Relaxed structures: P63/mmc NiSb(0001) on I41/amd ScVO4(101)

7 cells of NiSb(0001) on 3 of ScVO4(101), with [1-100] along [010]; the film is strained by −0.1% and −0.1% in the plane and +0.2% along its normal. The learned potential PET-MAD placed the film on the substrate, for up to three pairs of terminations. DFT then relaxed up to 6 Å on each side of the interface, with the rest of the substrate held and the rest of the film rigid, and the same atoms of each slab alone.

The interface (35 Ni, 96 O, 35 Sb, 24 Sc and 24 V atoms), relaxed in r2SCAN+rVV10:
214
Lattice="-4.0377 5.4402 0 -8.976 -10.8804 0 0 0 43.2" pbc="T T F"
O -9.092 -8.463 6.731
O -10.742 -6.25 6.734
O -7.446 -3.023 6.731
O -9.096 -0.809 6.734
O -3.412 -0.809 6.734
O -5.799 2.417 6.731
Sc -11.709 -4.469 6.976
Sc -6.025 -4.469 6.976
Sc -4.379 0.971 6.976
O -7.74 -5.741 7.245
O -6.094 -0.301 7.245
O -0.411 -0.3 7.245
O -10.142 -3.311 7.429
O -4.458 -3.311 7.429
O -2.812 2.129 7.429
V -10.408 -7.723 7.499
V -8.761 -2.283 7.499
V -3.078 -2.283 7.499
V -7.638 -5.667 8.891
V -5.992 -0.227 8.891
V -0.308 -0.227 8.891
O -11.915 -4.625 8.982
O -6.231 -4.625 8.982
O -4.585 0.815 8.982
O -10.268 -7.62 9.23
O -8.622 -2.18 9.23
O -2.938 -2.18 9.23
O -7.46 -7.181 9.643
O -9.034 -5.056 9.645
O -5.814 -1.741 9.643
O -7.388 0.384 9.645
O -1.704 0.384 9.645
O -4.168 3.7 9.643
Sc -10.405 -3.502 9.956
Sc -4.721 -3.502 9.956
Sc -3.075 1.938 9.956
Sc -9.296 -6.899 11.058
Sc -7.65 -1.459 11.058
Sc -1.967 -1.459 11.058
O -8.277 -8.72 11.429
O -10.744 -5.398 11.429
O -5.06 -5.398 11.429
O -6.631 -3.28 11.429
O -3.414 0.042 11.429
O -4.985 2.161 11.429
O -9.463 -2.805 11.659
O -3.779 -2.805 11.659
O -2.133 2.635 11.659
O -7.797 -5.787 12.146
O -6.151 -0.347 12.146
O -0.468 -0.347 12.146
V -12.113 -4.772 12.212
V -6.429 -4.772 12.212
V -4.783 0.668 12.212
V -10.917 -8.103 13.347
V -9.271 -2.662 13.347
V -3.587 -2.663 13.347
O -9.549 -7.087 13.413
O -7.903 -1.647 13.413
O -2.219 -1.647 13.413
O -11.921 -4.629 13.9
O -6.237 -4.629 13.9
O -4.591 0.811 13.9
O -6.602 -7.488 14.158
O -9.079 -4.15 14.158
O -4.955 -2.048 14.158
O -7.433 1.29 14.158
O -1.749 1.29 14.158
O -3.309 3.392 14.158
Sc -8.075 -5.994 14.482
Sc -6.429 -0.553 14.482
Sc -0.746 -0.553 14.482
Sc -10.917 -3.884 15.617
Sc -5.234 -3.884 15.617
Sc -3.587 1.556 15.617
O -8.353 -7.829 15.941
O -9.913 -5.728 15.941
O -6.707 -2.389 15.941
O -8.267 -0.288 15.941
O -2.583 -0.288 15.941
O -5.061 3.051 15.941
O -12.755 -5.248 16.199
O -7.071 -5.248 16.199
O -5.425 0.192 16.199
O -9.443 -2.79 16.686
O -3.76 -2.79 16.686
O -2.114 2.65 16.686
V -9.722 -7.215 16.752
V -8.075 -1.775 16.752
V -2.392 -1.775 16.752
V -12.563 -5.106 17.887
V -6.88 -5.106 17.887
V -5.234 0.334 17.887
O -11.195 -4.091 17.953
O -5.511 -4.091 17.953
O -3.865 1.35 17.953
O -9.576 -7.11 18.467
O -7.916 -1.659 18.462
O -2.282 -1.685 18.477
O -6.695 -6.599 18.681
O -8.26 -4.5 18.671
O -5.043 -1.167 18.66
O -0.934 0.92 18.694
O -6.612 0.952 18.667
O -3.399 4.282 18.668
Sc -9.731 -3.005 19.033
Sc -4.042 -3.001 19.019
Sc -2.379 2.45 19.05
Sc -1.206 -0.912 20.044
Sc -8.533 -6.354 20.131
Sc -6.911 -0.894 20.131
O -7.61 -8.239 20.358
O -4.243 -4.76 20.447
O -4.199 2.715 20.386
O -10.009 -4.878 20.462
O -5.783 -2.646 20.49
O -2.593 0.604 20.55
O -10.494 -7.706 20.917
O -8.855 -2.32 20.86
O -7.028 -5.197 21.095
O -5.394 0.19 21.097
V -11.423 -4.265 21.201
V -5.64 -4.175 21.239
O -2.731 -2.13 21.154
V -4.024 1.244 21.228
O -12.813 -5.362 21.262
O -8.675 -6.63 22.405
O -7.231 -1.062 22.42
V -8.608 -2.104 22.538
V -10.129 -7.546 22.569
O -11.255 -4.012 22.825
O -5.53 -4.148 22.893
V -2.754 -2.196 22.862
O -4.056 1.437 22.881
Sc -7.28 -5.374 23.199
Sc -5.687 0.034 23.176
Sc -12.893 -5.394 23.345
O -9.987 -9.093 23.387
O -5.933 -6.921 23.429
O -8.127 -3.523 23.407
O -4.111 -1.282 23.448
O -11.207 -6.58 23.521
O -1.25 -1.489 23.453
O -6.943 1.613 23.496
Ni -7.694 0.976 25.143
Ni -10.081 -9.255 25.249
Ni -6.616 -7.049 25.194
Ni -10.609 -5.729 25.169
Ni -7.463 -3.169 25.164
Ni -4.797 3.293 25.201
Ni -4.198 -0.857 25.271
Sb -8.972 -7.251 26.243
Sb -5.968 -4.883 26.245
Sb -6.519 -1.028 26.198
Sb -3.403 1.35 26.201
Sb -9.628 -3.559 26.296
Sb -12.775 -5.633 26.416
Sb -2.866 -2.551 26.504
Ni -6.851 -6.997 27.638
Ni -7.346 -3.129 27.622
Ni -7.803 0.756 27.631
Ni -10.053 -9.274 27.66
Ni -10.469 -5.496 27.655
Ni -4.267 -0.717 27.67
Ni -4.649 3.119 27.667
Sb -7.783 -9.059 28.886
Sb -11.39 -7.513 28.899
Sb -8.227 -5.187 28.871
Sb -5.117 -2.841 28.886
Sb -8.684 -1.308 28.872
Sb -1.985 -0.482 28.892
Sb -5.57 1.052 28.905
Ni -10.043 -9.319 30.176
Ni -6.902 -6.987 30.176
Ni -10.492 -5.433 30.176
Ni -7.35 -3.102 30.176
Ni -4.209 -0.77 30.176
Ni -7.798 0.784 30.176
Ni -4.657 3.116 30.176
Sb -9.146 -7.247 31.454
Sb -12.735 -5.692 31.454
Sb -6.004 -4.915 31.454
Sb -9.594 -3.361 31.454
Sb -2.863 -2.583 31.454
Sb -6.452 -1.029 31.454
Sb -3.311 1.302 31.454
Ni -10.043 -9.319 32.697
Ni -6.902 -6.987 32.697
Ni -10.492 -5.433 32.697
Ni -7.35 -3.101 32.697
Ni -4.209 -0.77 32.697
Ni -7.798 0.785 32.697
Ni -4.657 3.116 32.697
Sb -7.798 -9.058 34.048
Sb -11.388 -7.504 34.048
Sb -8.246 -5.172 34.048
Sb -5.105 -2.841 34.048
Sb -8.694 -1.286 34.048
Sb -1.963 -0.509 34.048
Sb -5.553 1.045 34.048
Ni -10.041 -9.319 35.235
Ni -6.9 -6.987 35.235
Ni -10.489 -5.433 35.235
Ni -7.348 -3.101 35.235
Ni -4.207 -0.77 35.235
Ni -7.796 0.785 35.235
Ni -4.655 3.116 35.235
Sb -9.144 -7.247 36.458
Sb -12.734 -5.693 36.458
Sb -6.003 -4.916 36.458
Sb -9.592 -3.361 36.458
Sb -2.861 -2.584 36.458
Sb -6.451 -1.03 36.458
Sb -3.31 1.302 36.458

The strained slab of P63/mmc NiSb(0001) alone (35 Ni and 35 Sb atoms), relaxed in r2SCAN+rVV10:
70
Lattice="-4.0377 5.4402 0 -8.976 -10.8804 0 0 0 25.6" pbc="T T F"
Ni -10.041 -9.331 7.167
Ni -6.9 -7 7.167
Ni -10.489 -5.445 7.167
Ni -7.348 -3.114 7.167
Ni -4.206 -0.782 7.167
Ni -7.796 0.772 7.167
Ni -4.654 3.104 7.167
Sb -9.143 -7.258 8.122
Sb -12.732 -5.703 8.122
Sb -6.002 -4.926 8.122
Sb -9.591 -3.372 8.122
Sb -2.86 -2.595 8.122
Sb -6.45 -1.04 8.122
Sb -3.308 1.291 8.122
Ni -10.048 -9.324 9.628
Ni -6.906 -6.993 9.628
Ni -10.496 -5.439 9.628
Ni -7.354 -3.107 9.628
Ni -4.213 -0.775 9.628
Ni -7.803 0.779 9.628
Ni -4.661 3.11 9.628
Sb -7.804 -9.064 10.812
Sb -11.394 -7.51 10.812
Sb -8.253 -5.178 10.812
Sb -5.111 -2.847 10.812
Sb -8.701 -1.293 10.812
Sb -1.97 -0.515 10.812
Sb -5.559 1.039 10.812
Ni -10.046 -9.321 12.114
Ni -6.905 -6.99 12.114
Ni -10.494 -5.435 12.114
Ni -7.353 -3.104 12.114
Ni -4.212 -0.772 12.114
Ni -7.801 0.782 12.114
Ni -4.66 3.114 12.114
Sb -9.149 -7.249 13.393
Sb -12.738 -5.694 13.393
Sb -6.007 -4.917 13.393
Sb -9.597 -3.363 13.393
Sb -2.866 -2.586 13.393
Sb -6.455 -1.031 13.393
Sb -3.314 1.3 13.393
Ni -10.046 -9.321 14.635
Ni -6.905 -6.989 14.635
Ni -10.495 -5.435 14.635
Ni -7.353 -3.103 14.635
Ni -4.212 -0.772 14.635
Ni -7.801 0.782 14.635
Ni -4.66 3.114 14.635
Sb -7.801 -9.06 15.987
Sb -11.39 -7.506 15.987
Sb -8.249 -5.175 15.987
Sb -5.108 -2.843 15.987
Sb -8.697 -1.289 15.987
Sb -1.966 -0.511 15.987
Sb -5.556 1.043 15.987
Ni -10.044 -9.321 17.174
Ni -6.902 -6.989 17.174
Ni -10.492 -5.435 17.174
Ni -7.351 -3.103 17.174
Ni -4.209 -0.772 17.174
Ni -7.799 0.782 17.174
Ni -4.657 3.114 17.174
Sb -9.147 -7.249 18.396
Sb -12.736 -5.695 18.396
Sb -6.006 -4.918 18.396
Sb -9.595 -3.364 18.396
Sb -2.864 -2.587 18.396
Sb -6.454 -1.032 18.396
Sb -3.312 1.299 18.396

The interface (35 Ni, 96 O, 35 Sb, 24 Sc and 24 V atoms), relaxed in r2SCAN+rVV10:
214
Lattice="-4.0377 5.4402 0 -8.976 -10.8804 0 0 0 44.8" pbc="T T F"
O -9.092 -8.463 7.124
O -10.742 -6.25 7.127
O -7.446 -3.023 7.124
O -9.096 -0.809 7.127
O -3.412 -0.809 7.127
O -5.799 2.417 7.124
Sc -11.709 -4.469 7.369
Sc -6.025 -4.469 7.369
Sc -4.379 0.971 7.369
O -7.74 -5.741 7.638
O -6.094 -0.301 7.638
O -0.411 -0.3 7.638
O -10.142 -3.311 7.822
O -4.458 -3.311 7.822
O -2.812 2.129 7.822
V -10.408 -7.723 7.892
V -8.761 -2.283 7.892
V -3.078 -2.283 7.892
V -7.638 -5.667 9.284
V -5.992 -0.227 9.284
V -0.308 -0.227 9.284
O -11.915 -4.625 9.375
O -6.231 -4.625 9.375
O -4.585 0.815 9.375
O -10.268 -7.62 9.623
O -8.622 -2.18 9.623
O -2.938 -2.18 9.623
O -7.46 -7.181 10.036
O -9.034 -5.056 10.038
O -5.814 -1.741 10.036
O -7.388 0.384 10.038
O -1.704 0.384 10.038
O -4.168 3.7 10.036
Sc -10.405 -3.502 10.349
Sc -4.721 -3.502 10.349
Sc -3.075 1.938 10.349
Sc -9.296 -6.899 11.451
Sc -7.65 -1.459 11.451
Sc -1.967 -1.459 11.451
O -8.277 -8.72 11.822
O -10.744 -5.398 11.822
O -5.06 -5.398 11.822
O -6.631 -3.28 11.822
O -3.414 0.042 11.822
O -4.985 2.161 11.822
O -9.463 -2.805 12.052
O -3.779 -2.805 12.052
O -2.133 2.635 12.052
O -7.797 -5.787 12.539
O -6.151 -0.347 12.539
O -0.468 -0.347 12.539
V -12.113 -4.772 12.605
V -6.429 -4.772 12.605
V -4.783 0.668 12.605
V -10.917 -8.103 13.74
V -9.271 -2.662 13.74
V -3.587 -2.663 13.74
O -9.549 -7.087 13.806
O -7.903 -1.647 13.806
O -2.219 -1.647 13.806
O -11.921 -4.629 14.293
O -6.237 -4.629 14.293
O -4.591 0.811 14.293
O -6.602 -7.488 14.551
O -9.079 -4.15 14.551
O -4.955 -2.048 14.551
O -7.433 1.29 14.551
O -1.749 1.29 14.551
O -3.309 3.392 14.551
Sc -8.075 -5.994 14.875
Sc -6.429 -0.553 14.875
Sc -0.746 -0.553 14.875
Sc -10.917 -3.884 16.01
Sc -5.234 -3.884 16.01
Sc -3.587 1.556 16.01
O -8.353 -7.829 16.334
O -9.913 -5.728 16.334
O -6.707 -2.389 16.334
O -8.267 -0.288 16.334
O -2.583 -0.288 16.334
O -5.061 3.051 16.334
O -12.755 -5.248 16.592
O -7.071 -5.248 16.592
O -5.425 0.192 16.592
V -9.722 -7.215 17.145
O -9.443 -2.79 17.079
O -3.76 -2.79 17.079
V -8.075 -1.775 17.145
V -2.392 -1.775 17.145
O -2.114 2.65 17.079
V -12.563 -5.106 18.28
V -6.88 -5.106 18.28
O -11.195 -4.091 18.346
O -5.511 -4.091 18.346
V -5.234 0.334 18.28
O -3.865 1.35 18.346
O -9.56 -7.092 18.845
O -7.914 -1.655 18.846
O -2.23 -1.655 18.846
O -6.691 -6.601 19.058
O -8.258 -4.493 19.062
O -5.042 -1.161 19.058
O -6.613 0.947 19.058
O -0.931 0.947 19.056
O -3.406 4.274 19.055
Sc -9.71 -2.986 19.429
Sc -4.027 -2.988 19.428
Sc -2.375 2.458 19.438
Sc -8.585 -6.357 20.527
Sc -6.933 -0.918 20.528
Sc -1.244 -0.918 20.514
O -4.289 -4.822 20.842
O -5.872 -2.702 20.834
O -7.52 -8.135 20.851
O -9.967 -4.813 20.855
O -2.634 0.621 20.856
O -4.215 2.745 20.861
O -10.393 -7.681 21.23
O -8.782 -2.271 21.234
O -3.068 -2.275 21.235
O -12.749 -5.244 21.489
O -7.077 -5.25 21.52
O -5.426 0.2 21.503
V -11.36 -4.199 21.617
V -5.681 -4.207 21.604
V -4.028 1.232 21.618
V -10.235 -7.574 22.948
V -8.586 -2.139 22.938
V -2.907 -2.15 22.944
O -7.189 -1.123 22.929
O -8.839 -6.554 23.016
O -1.528 -1.12 23.003
O -11.268 -4.125 23.272
O -5.561 -4.108 23.251
O -3.937 1.298 23.272
Sc -12.98 -5.407 23.536
Sc -7.282 -5.391 23.562
Sc -5.658 0.031 23.555
O -9.942 -9.065 23.684
O -11.569 -6.871 23.731
O -8.283 -3.61 23.725
O -4.235 -1.426 23.727
O -6.623 1.822 23.738
O -5.845 -6.842 23.76
Sb -9.538 -6.821 26.518
Sb -6.395 -4.486 26.525
Sb -9.985 -2.958 26.48
Sb -3.249 -2.166 26.538
Sb -6.847 -0.597 26.517
Sb -3.675 1.749 26.491
Sb -9.082 -10.705 26.596
Ni -10.429 -8.883 27.815
Ni -7.271 -6.583 27.803
Ni -10.872 -5.021 27.825
Ni -4.168 -4.243 27.794
Ni -7.726 -2.659 27.784
Ni -4.59 -0.342 27.799
Ni -5.026 3.534 27.822
Sb -8.621 -4.747 28.921
Sb -5.944 1.468 28.931
Sb -8.171 -8.626 28.961
Sb -11.77 -7.09 28.985
Sb -5.481 -2.406 28.968
Sb -9.092 -0.876 28.968
Sb -2.363 -0.087 28.956
Ni -10.416 -8.907 30.369
Ni -7.295 -6.545 30.374
Ni -10.874 -5.005 30.373
Ni -4.141 -4.238 30.359
Ni -7.73 -2.681 30.357
Ni -4.605 -0.333 30.372
Ni -5.046 3.547 30.374
Sb -9.078 -10.71 31.6
Sb -9.526 -6.824 31.6
Sb -6.385 -4.493 31.6
Sb -9.974 -2.939 31.6
Sb -3.243 -2.161 31.6
Sb -6.833 -0.607 31.6
Sb -3.691 1.724 31.6
Ni -10.424 -8.897 32.879
Ni -7.282 -6.565 32.879
Ni -10.872 -5.011 32.879
Ni -4.141 -4.234 32.879
Ni -7.731 -2.679 32.879
Ni -4.589 -0.348 32.879
Ni -5.037 3.538 32.879
Sb -8.179 -8.636 34.156
Sb -11.769 -7.082 34.156
Sb -8.627 -4.75 34.156
Sb -5.486 -2.419 34.156
Sb -9.075 -0.865 34.156
Sb -2.345 -0.087 34.156
Sb -5.934 1.467 34.156
Ni -10.422 -8.895 35.376
Ni -7.281 -6.563 35.376
Ni -10.87 -5.009 35.376
Ni -4.139 -4.232 35.376
Ni -7.729 -2.677 35.376
Ni -4.587 -0.346 35.376
Ni -5.035 3.54 35.376
Sb -9.08 -10.713 36.837
Sb -9.529 -6.827 36.837
Sb -6.387 -4.495 36.837
Sb -9.977 -2.941 36.837
Sb -3.246 -2.164 36.837
Sb -6.835 -0.61 36.837
Sb -3.694 1.722 36.837
Ni -10.427 -8.9 37.79
Ni -7.285 -6.569 37.79
Ni -10.875 -5.015 37.79
Ni -4.144 -4.237 37.79
Ni -7.733 -2.683 37.79
Ni -4.592 -0.352 37.79
Ni -5.04 3.534 37.79

The strained slab of P63/mmc NiSb(0001) alone (35 Ni and 35 Sb atoms), relaxed in r2SCAN+rVV10:
70
Lattice="-4.0377 5.4402 0 -8.976 -10.8804 0 0 0 25.6" pbc="T T F"
Sb -9.104 -10.684 7.121
Sb -9.552 -6.798 7.121
Sb -6.411 -4.466 7.121
Sb -10 -2.912 7.121
Sb -3.269 -2.135 7.121
Sb -6.859 -0.58 7.121
Sb -3.717 1.751 7.121
Ni -10.446 -8.87 8.418
Ni -7.304 -6.538 8.418
Ni -10.894 -4.984 8.418
Ni -4.163 -4.207 8.418
Ni -7.753 -2.653 8.418
Ni -4.611 -0.321 8.418
Ni -5.059 3.565 8.418
Sb -8.203 -8.61 9.551
Sb -11.792 -7.056 9.551
Sb -8.651 -4.724 9.551
Sb -5.509 -2.393 9.551
Sb -9.099 -0.839 9.551
Sb -2.368 -0.061 9.551
Sb -5.958 1.493 9.551
Ni -10.448 -8.867 10.973
Ni -7.307 -6.535 10.973
Ni -10.896 -4.981 10.973
Ni -4.166 -4.204 10.973
Ni -7.755 -2.649 10.973
Ni -4.614 -0.318 10.973
Ni -5.062 3.568 10.973
Sb -9.099 -10.685 12.206
Sb -9.547 -6.799 12.206
Sb -6.405 -4.468 12.206
Sb -9.995 -2.913 12.206
Sb -3.264 -2.136 12.206
Sb -6.854 -0.582 12.206
Sb -3.712 1.75 12.206
Ni -10.445 -8.872 13.484
Ni -7.303 -6.54 13.484
Ni -10.893 -4.986 13.484
Ni -4.162 -4.209 13.484
Ni -7.751 -2.654 13.484
Ni -4.61 -0.323 13.484
Ni -5.058 3.563 13.484
Sb -8.2 -8.611 14.762
Sb -11.79 -7.057 14.762
Sb -8.648 -4.725 14.762
Sb -5.507 -2.394 14.762
Sb -9.096 -0.839 14.762
Sb -2.365 -0.062 14.762
Sb -5.955 1.492 14.762
Ni -10.443 -8.87 15.982
Ni -7.301 -6.538 15.982
Ni -10.891 -4.984 15.982
Ni -4.16 -4.206 15.982
Ni -7.75 -2.652 15.982
Ni -4.608 -0.321 15.982
Ni -5.056 3.565 15.982
Sb -9.101 -10.688 17.443
Sb -9.55 -6.802 17.443
Sb -6.408 -4.47 17.443
Sb -9.998 -2.916 17.443
Sb -3.267 -2.139 17.443
Sb -6.856 -0.584 17.443
Sb -3.715 1.747 17.443
Ni -10.447 -8.875 18.395
Ni -7.306 -6.544 18.395
Ni -10.896 -4.989 18.395
Ni -4.165 -4.212 18.395
Ni -7.754 -2.658 18.395
Ni -4.613 -0.326 18.395
Ni -5.061 3.559 18.395
